Relaxed surfaces of Zr3Rh (I-42m)

Miller indices refer to the conventional cell with roughly a = 10.7 Å, c = 5.8 Å. A slab's termination, or an adsorbate's site, needn't be the most stable one. Unless it was free, the lattice is the bulk crystal's, which may come from another functional.

A (110) slab (8 Rh and 24 Zr atoms, net moment 0.7 μB), relaxed in r2SCAN:
32
Lattice="5.7491 0 0 2.8745 7.5807 0 0 0 28.7816" pbc="T T F"
Zr 1.723 0 7.658
Zr 5.91 2.827 7.99
Zr 3.035 4.754 7.99
Rh 2.871 2.232 8.466
Rh 5.746 5.349 8.466
Zr 4.673 0 8.862
Zr 1.246 1.447 10.574
Zr 4.278 3.067 10.558
Zr 7.152 4.513 10.558
Zr 4.12 6.134 10.574
Zr 4.256 0 11.945
Rh 2.792 2.223 12.837
Rh 5.667 5.358 12.837
Zr 5.618 2.668 13.301
Zr 2.743 4.913 13.301
Zr 1.408 0 13.706
Zr 4.283 0 15.075
Zr 2.743 2.668 15.48
Zr 5.618 4.913 15.48
Rh 5.667 2.223 15.944
Rh 2.792 5.358 15.944
Zr 1.381 0 16.837
Zr 4.12 1.447 18.208
Zr 1.403 3.067 18.223
Zr 4.278 4.513 18.223
Zr 6.995 6.134 18.208
Zr 1.798 0 19.919
Rh 5.746 2.232 20.315
Rh 2.871 5.349 20.315
Zr 3.035 2.827 20.791
Zr 5.91 4.754 20.791
Zr 4.597 0 21.123

A (101) slab (12 Rh and 36 Zr atoms, net moment 3.8 μB), relaxed in r2SCAN with the first 19 atoms held:
48
Lattice="8.1074 0 0 1.0192 8.0431 0 0 0 29.5599" pbc="T T F"
Rh 8.063 7.106 11.927
Zr 1.556 2.742 12.567
Zr 4.553 4.013 12.679
Zr 4.422 0.975 13.199
Rh 7.044 3.261 13.415
Rh 4.121 6.578 13.415
Zr 1.535 5.575 13.631
Zr 6.612 5.827 14.151
Zr 7.23 0.597 14.264
Rh 3.102 2.733 14.904
Zr 1.842 0.253 15.236
Zr 0.515 3.376 15.703
Zr 5.593 2.853 15.949
Zr 3.534 5.19 15.949
Zr 5.712 7.956 16.194
Zr 8.644 6.247 16.661
Rh 6.025 5.31 16.993
Zr 7.625 0.946 17.633
Zr 2.515 2.216 17.746
Zr 3.36 4.141 7.751
Zr 6.298 5.786 7.796
Zr 6.483 2.661 8.202
Rh 0.9 4.984 8.426
Rh 5.129 0.237 8.579
Zr 3.534 7.3 8.553
Zr 8.613 7.49 9.183
Zr 1.074 2.341 9.363
Rh 5.081 4.432 9.672
Zr 3.813 1.987 10.193
Zr 2.548 5.16 10.632
Zr 7.631 4.621 10.882
Zr 5.569 6.954 10.894
Zr 6.703 1.719 11.112
Zr 2.606 8.024 11.503
Zr 3.403 7.225 18.254
Rh 2.126 4.758 18.451
Rh 5.059 1.422 18.572
Zr 7.598 3.822 18.726
Zr 4.61 4.009 19.252
Zr 6.151 6.821 19.383
Rh 1.049 1.05 20.02
Zr 0.863 6.592 20.057
Zr 3.495 1.06 20.848
Zr 6.699 1.741 20.784
Zr 1.584 3.58 20.933
Zr 3.614 6.156 21.194
Zr 6.674 4.756 21.511
Rh 4.149 3.54 21.785

A (100) slab (8 Rh and 24 Zr atoms, net moment 1.6 μB), relaxed in r2SCAN:
32
Lattice="5.7491 0 0 0 10.7207 0 0 0 25.7207" pbc="T T F"
Zr 0.334 6.775 7.783
Rh 2.729 7.648 7.772
Zr 4.328 0.876 8.65
Zr 1.306 9.795 8.587
Zr 3.076 5.386 9.085
Zr 1.389 2.32 9.692
Rh 0.022 5.24 9.718
Zr 4.294 8.453 9.667
Rh 2.818 0.024 10.531
Zr 4.267 3.05 10.747
Zr 1.432 7.514 10.684
Zr 5.709 0.009 11.304
Zr 1.566 4.326 11.806
Zr 4.191 6.396 11.858
Rh 5.724 8.492 12.836
Zr 2.808 1.53 12.87
Rh 5.724 2.229 12.884
Zr 2.808 9.19 12.851
Zr 4.191 4.325 13.863
Zr 1.566 6.395 13.914
Zr 5.709 10.712 14.416
Zr 1.432 3.206 15.037
Zr 4.267 7.671 14.974
Rh 2.818 10.696 15.189
Rh 0.022 5.48 16.003
Zr 1.389 8.4 16.029
Zr 4.294 2.268 16.054
Zr 3.076 5.335 16.636
Zr 1.306 0.926 17.134
Zr 4.328 9.845 17.071
Rh 2.729 3.072 17.948
Zr 0.334 3.945 17.938

A (112) slab (16 Rh and 48 Zr atoms, net moment 5.4 μB), relaxed in r2SCAN with the first 26 atoms held:
64
Lattice="8.1074 0 0 0 15.1613 0 0 0 25.2244" pbc="T T F"
Zr 6.731 0 10.677
Rh 4.121 5.354 11.207
Rh 4.121 9.808 11.207
Zr 0.141 7.581 11.317
Zr 4.553 2.689 11.371
Zr 4.553 12.472 11.371
Zr 1.556 1.454 11.689
Zr 1.535 4.48 11.745
Zr 1.535 10.681 11.745
Zr 1.556 13.707 11.689
Zr 6.612 4.891 12.151
Zr 6.612 10.27 12.151
Rh 7.044 2.227 12.315
Zr 2.861 7.581 12.349
Rh 7.044 12.934 12.315
Zr 4.422 0 12.876
Zr 5.712 7.581 13.365
Rh 3.102 2.227 13.894
Rh 3.102 12.934 13.894
Zr 7.23 0 14.005
Zr 3.534 4.891 14.058
Zr 3.534 10.27 14.058
Zr 0.515 3.1 14.433
Zr 0.537 6.126 14.376
Zr 0.537 9.035 14.376
Zr 0.515 12.061 14.433
Zr 6.411 0 7.722
Zr 7.79 7.581 8.203
Zr 1.039 0 8.818
Rh 5.115 2.148 8.771
Zr 5.315 4.766 8.795
Zr 5.315 10.395 8.795
Rh 5.115 13.014 8.771
Zr 2.5 3.065 9.092
Zr 2.5 12.096 9.092
Zr 2.347 6.158 9.251
Zr 2.347 9.003 9.251
Zr 7.603 2.688 9.533
Rh 7.837 5.368 9.5
Rh 7.837 9.793 9.5
Zr 7.603 12.474 9.533
Zr 3.792 0 9.78
Zr 5.424 7.581 10.241
Zr 5.587 2.707 14.848
Zr 5.587 12.454 14.848
Zr 1.866 0 14.973
Rh 6.03 5.389 15.069
Rh 6.03 9.772 15.069
Zr 3.551 7.581 15.473
Zr 4.781 0 16.177
Rh 2.052 5.101 16.497
Rh 2.052 10.06 16.497
Zr 6.595 7.581 16.568
Zr 2.682 2.527 16.697
Zr 2.682 12.634 16.697
Zr 7.622 1.421 16.784
Zr 7.622 13.741 16.784
Zr 7.653 4.45 17.067
Zr 7.653 10.711 17.067
Zr 4.479 5.133 17.285
Zr 1.423 7.581 17.348
Zr 4.479 10.028 17.285
Rh 5.145 2.498 17.468
Rh 5.145 12.663 17.468

A (210) slab (20 Rh and 60 Zr atoms, net moment 4.9 μB), relaxed in r2SCAN:
80
Lattice="5.7491 0 0 0 23.9722 0 0 0 26.1465" pbc="T T F"
Rh 2.715 3.4 7.667
Zr 4.175 20.233 7.704
Zr 1.537 5.736 7.828
Zr 5.637 3.047 8.045
Zr 0.225 10.699 7.952
Rh 2.899 11.394 8.19
Zr 4.152 13.63 8.185
Zr 1.472 18.576 8.16
Zr 1.557 21.843 8.387
Rh 5.699 0.421 8.538
Zr 3.061 8.884 8.594
Zr 4.339 17.335 8.612
Zr 2.696 0.963 8.732
Zr 4.361 6.042 8.994
Rh 0.075 8.45 9.07
Zr 1.405 15.755 9.186
Rh 0.028 20.194 9.745
Zr 1.28 12.96 9.94
Zr 4.303 22.618 9.923
Zr 2.789 3.718 10.171
Rh 5.699 4.27 10.406
Zr 4.327 11.37 10.439
Zr 1.554 6.666 10.531
Zr 2.942 19.876 10.474
Zr 5.662 1.641 10.828
Zr 4.488 14.815 10.758
Zr 1.443 10.048 10.918
Rh 2.92 17.174 10.894
Zr 0.091 17.811 11.199
Zr 1.446 22.955 11.211
Rh 2.803 1.332 11.381
Zr 4.234 8.497 11.491
Rh 2.878 12.948 12.295
Zr 4.175 5.774 12.361
Zr 1.499 15.321 12.448
Zr 0.009 20.573 12.545
Rh 2.859 21.184 12.849
Zr 4.364 23.489 12.848
Zr 1.42 4.242 12.871
Zr 0.008 12.651 12.88
Zr 4.295 2.949 13.276
Zr 1.49 7.675 13.298
Rh 5.734 9.98 13.298
Zr 2.883 18.513 13.267
Zr 2.883 10.59 13.601
Zr 4.373 15.843 13.699
Zr 1.301 1.418 13.786
Rh 0.003 18.216 13.852
Zr 1.359 22.667 14.656
Rh 5.678 5.859 14.766
Zr 4.32 8.209 14.936
Zr 2.965 13.353 14.948
Zr 4.318 21.115 15.228
Zr 2.788 5.55 15.318
Rh 0.045 13.99 15.253
Zr 1.614 16.349 15.388
Zr 4.428 0.525 15.616
Rh 2.824 2.921 15.74
Zr 0.067 11.288 15.673
Zr 1.452 19.794 15.708
Zr 5.663 3.474 15.976
Zr 1.428 8.546 16.223
Zr 4.155 18.204 16.206
Rh 2.903 10.97 16.401
Zr 4.279 15.409 16.961
Rh 2.95 22.714 17.077
Zr 1.486 1.15 17.153
Zr 5.57 6.229 17.415
Zr 1.464 13.828 17.534
Rh 2.825 6.77 17.609
Zr 0.187 22.28 17.553
Zr 4.431 9.32 17.759
Zr 4.347 12.588 17.987
Zr 1.277 17.534 17.962
Rh 0.025 19.77 17.956
Zr 2.762 4.145 18.101
Zr 3.099 20.465 18.195
Zr 4.412 1.456 18.318
Zr 1.3 10.931 18.443
Rh 5.589 3.792 18.479

A (001) slab (16 Rh and 48 Zr atoms, net moment 0.6 μB), relaxed in r2SCAN:
64
Lattice="10.7207 0 0 0 10.7207 0 0 0 26.6528" pbc="T T F"
Zr 8.744 1.977 7.751
Zr 1.977 8.744 7.751
Zr 1.045 1.045 8.034
Zr 9.676 9.676 8.034
Rh 7.377 0.289 9.069
Zr 5.021 1.579 9.095
Rh 10.431 3.344 9.069
Zr 1.579 5.021 9.095
Zr 9.142 5.699 9.095
Rh 0.289 7.377 9.069
Zr 5.699 9.142 9.095
Rh 3.344 10.431 9.069
Zr 7.537 3.183 10.442
Zr 3.183 7.537 10.442
Zr 2.177 2.177 10.535
Zr 8.544 8.544 10.535
Zr 9.716 1.005 10.575
Zr 4.35 4.35 10.551
Zr 6.371 6.371 10.551
Zr 1.005 9.716 10.575
Rh 5.318 2.229 11.843
Rh 2.229 5.318 11.843
Rh 8.492 5.403 11.843
Rh 5.403 8.492 11.843
Zr 6.904 0.032 11.878
Zr 10.689 3.817 11.878
Zr 0.032 6.904 11.878
Zr 3.817 10.689 11.878
Zr 1.032 1.032 13.245
Zr 9.689 9.689 13.245
Zr 8.483 2.238 13.297
Zr 2.238 8.483 13.297
Zr 3.122 3.122 13.355
Zr 6.392 4.329 13.408
Zr 4.329 6.392 13.408
Zr 7.598 7.598 13.355
Rh 7.589 0.042 14.809
Zr 5.328 1.543 14.774
Rh 10.678 3.132 14.809
Zr 1.543 5.328 14.774
Zr 9.177 5.392 14.774
Rh 0.042 7.589 14.809
Zr 5.392 9.177 14.774
Rh 3.132 10.678 14.809
Zr 9.71 1.01 16.102
Zr 7.537 3.184 16.118
Zr 4.356 4.356 16.078
Zr 6.365 6.365 16.078
Zr 3.184 7.537 16.118
Zr 1.01 9.71 16.102
Zr 2.177 2.177 16.211
Zr 8.544 8.544 16.211
Zr 6.939 0.339 17.558
Rh 5.071 2.017 17.584
Zr 10.382 3.782 17.558
Rh 2.017 5.071 17.584
Rh 8.704 5.65 17.584
Zr 0.339 6.939 17.558
Rh 5.65 8.704 17.584
Zr 3.782 10.382 17.558
Zr 6.405 4.316 18.619
Zr 4.316 6.405 18.619
Zr 3.384 3.384 18.902
Zr 7.337 7.337 18.902

A (310) slab (16 Rh and 48 Zr atoms, net moment 4.5 μB), relaxed in r2SCAN with the first 24 atoms held:
64
Lattice="5.7491 0 0 2.8745 16.9509 0 0 0 28.5273" pbc="T T F"
Zr 5.749 2.187 11.725
Rh 5.749 7.776 11.909
Zr 4.328 5.394 12.124
Zr 7.109 12.26 12.158
Rh 2.875 16.549 12.503
Zr 2.875 0.218 12.71
Zr 4.389 14.211 12.808
Zr 4.295 10.788 12.894
Zr 7.17 9.553 13.511
Zr 1.515 6.13 13.597
Zr 2.875 3.172 13.695
Rh 5.749 3.792 13.901
Zr 4.235 8.081 14.247
Zr 7.203 14.947 14.28
Rh 2.875 12.565 14.495
Zr 5.749 1.203 14.679
Zr 5.749 12.358 15.115
Rh 2.875 0.996 15.3
Zr 4.235 5.479 15.548
Zr 4.328 15.564 15.514
Rh 5.749 9.768 15.893
Zr 2.875 10.389 16.1
Zr 1.515 7.431 16.198
Zr 1.421 4.007 16.284
Zr 4.441 11.568 7.674
Rh 5.605 9.235 7.904
Zr 5.542 14.769 7.943
Zr 2.76 9.036 8.37
Rh 2.871 14.635 8.612
Zr 7.209 12.261 8.723
Zr 1.329 2.212 8.922
Rh 2.846 6.426 9.251
Zr 4.403 3.908 9.426
Zr 5.59 7.011 9.378
Zr 4.303 0.521 9.515
Zr 4.39 12.967 10.164
Zr 4.308 16.393 10.181
Zr 5.716 9.996 10.294
Rh 2.84 10.578 10.456
Zr 7.063 14.826 10.755
Zr 1.438 4.852 10.863
Rh 2.885 2.4 10.977
Zr 2.833 7.982 11.289
Zr 4.286 2.764 16.946
Zr 2.921 13.308 17.072
Zr 7.315 16.287 17.075
Rh 5.741 13.987 17.301
Zr 1.27 1.256 17.614
Zr 4.317 8.181 17.661
Rh 5.787 5.759 17.97
Zr 5.797 11.392 18.045
Zr 2.906 5.544 18.632
Rh 2.895 11.167 18.787
Zr 4.176 15.607 18.836
Zr 1.486 8.754 18.918
Rh 2.841 2.996 19.188
Zr 5.874 3.594 19.362
Zr 4.065 0.791 19.503
Zr 7.189 14.125 19.579
Zr 4.322 12.963 20.201
Zr 5.594 6.718 20.307
Zr 4.445 9.69 20.368
Rh 3.07 7.438 20.502
Zr 7.055 11.377 20.838

A (321) slab (16 Rh and 48 Zr atoms, net moment 2 μB), relaxed in r2SCAN with the first 27 atoms held:
64
Lattice="8.1074 0 0 3.0114 15.4296 0 0 0 25.0284" pbc="T T F"
Zr 7.564 10.257 10.542
Rh 10.056 11.307 10.604
Zr 6.265 0.658 10.744
Zr 5.554 7.389 10.981
Zr 3.494 13.607 11.014
Zr 6.551 4.289 11.122
Zr 8.584 6.834 11.139
Zr 4.534 10.408 11.1
Zr 0.878 1.557 11.25
Rh 6.113 12.682 11.379
Zr 3.685 2.541 11.805
Rh 2.967 7.43 12.006
Zr 8.604 13.278 12.246
Rh 7.132 8.805 12.782
Zr 9.623 9.855 12.844
Zr 1.376 4.456 12.886
Rh 5.006 0.559 13.245
Zr 5.526 14.939 13.183
Zr 4.227 5.34 13.385
Zr 3.515 12.071 13.622
Zr 6.551 2.86 13.655
Zr 10.603 15.09 13.741
Zr 4.513 8.971 13.763
Zr 6.545 11.516 13.78
Zr 6.947 6.239 13.891
Rh 1.063 1.935 14.021
Zr 1.647 7.223 14.447
Zr 8.548 10.32 7.742
Zr 5.387 0.602 7.804
Rh 6.12 14.965 7.755
Zr 1.304 5.943 7.953
Rh 3.927 6.834 8.182
Zr 5.483 9.097 8.35
Zr 7.661 2.728 8.412
Zr 3.145 11.622 8.37
Zr 6.312 5.703 8.52
Zr 3.454 15.243 8.513
Zr 2.629 2.29 8.665
Zr 5.916 12.263 8.729
Rh 7.99 7.991 8.802
Zr 8.724 13.342 9.192
Rh 5.057 2.808 9.322
Zr 2.581 8.608 9.585
Rh 1.058 4.216 9.933
Zr 3.496 5.228 10.195
Zr 6.376 15.209 10.264
Rh 9.07 12.142 14.803
Zr 3.58 2.525 14.877
Rh 4.997 13.467 15.516
Zr 7.561 14.648 15.473
Zr 7.397 9.046 15.581
Zr 8.605 4.223 15.813
Rh 2.901 5.227 15.935
Zr 2.195 9.875 15.851
Zr 1.52 0.567 16.215
Zr 6.595 1.347 16.211
Zr 4.428 7.265 16.17
Zr 4.929 10.827 16.281
Zr 10.568 13.533 16.417
Zr 5.432 4.287 16.459
Rh 7.163 6.401 16.533
Zr 7.535 11.868 16.84
Rh 4.132 1.401 17.054
Zr 9.408 7.125 17.397

A (411) slab (20 Rh and 60 Zr atoms, net moment 6.5 μB), relaxed in r2SCAN with the first 26 atoms held:
80
Lattice="11.4819 0 0 0.687 12.1455 0 0 0 26.4784" pbc="T T F"
Zr 4.944 10.735 11.233
Zr 5.388 3.066 11.367
Zr 1.776 3.257 11.519
Rh 8.634 7.614 11.59
Rh 1.376 7.966 11.871
Zr 10.187 11.994 12.238
Zr 6.209 0.396 12.676
Rh 10.793 4.18 12.848
Zr 6.072 5.651 12.905
Zr 1.708 10.536 12.936
Zr 8.185 3.172 13.032
Zr 3.913 7.995 13.012
Rh 3.535 4.532 13.129
Zr 3.139 1.069 13.214
Zr 10.393 8.889 13.2
Zr 6.781 9.079 13.352
Zr 11.421 1.555 13.602
Zr 1.07 6.032 13.736
Zr 8.94 6.222 13.888
Rh 4.316 10.58 13.959
Rh 8.54 10.931 14.24
Zr 5.182 2.814 14.607
Zr 1.891 3.362 15.045
Rh 6.475 7.145 15.217
Zr 8.185 1.356 15.305
Zr 1.754 8.616 15.275
Zr 7.044 6.111 7.827
Zr 4.056 6.871 8.078
Zr 10.185 4.869 8.243
Rh 8.648 10.381 8.332
Zr 3.681 11.736 8.299
Zr 0.971 2.137 8.446
Zr 6.132 9.453 8.382
Zr 0.996 7.393 8.507
Zr 7.601 2.983 8.55
Zr 3.756 3.204 8.632
Rh 1.25 10.651 8.568
Zr 9.609 0.111 9.014
Zr 9.176 7.719 8.976
Rh 1.317 4.676 9.115
Zr 6.06 0.306 9.292
Rh 5.569 4.87 9.474
Zr 3.04 9.008 9.922
Rh 3.593 1.229 10.317
Zr 11.189 9.581 10.345
Zr 10.397 2.743 10.508
Zr 5.942 7.597 10.531
Zr 0.928 0.207 10.625
Zr 8.23 5.022 10.599
Rh 7.865 1.585 10.685
Zr 3.153 5.9 10.781
Zr 8.134 10.242 10.849
Zr 11.091 6.13 10.957
Zr 3.813 6.2 15.523
Zr 11.011 10.874 15.455
Zr 10.321 4.045 15.574
Rh 10.658 7.486 15.642
Zr 6.129 11.799 15.623
Zr 2.497 12.046 15.764
Zr 7.124 4.461 15.972
Zr 8.245 8.977 16.104
Zr 4.664 9.15 16.112
Rh 10.79 1.338 16.407
Rh 3.544 1.634 16.781
Zr 0.99 5.807 16.886
Zr 4.046 4.226 17.538
Zr 9.123 6.115 17.466
Zr 6.079 1.84 17.599
Rh 2.062 10.064 17.578
Zr 8.852 11.557 17.655
Zr 0.966 2.757 17.805
Zr 6.063 7.028 17.835
Zr 11.047 8.899 17.822
Rh 6.436 10.192 17.762
Zr 9.052 2.836 18.085
Zr 3.084 7.687 18.215
Zr 4.214 11.504 18.312
Zr 11.835 11.894 18.365
Rh 6.709 4.381 18.517
Rh 10.884 4.667 18.681
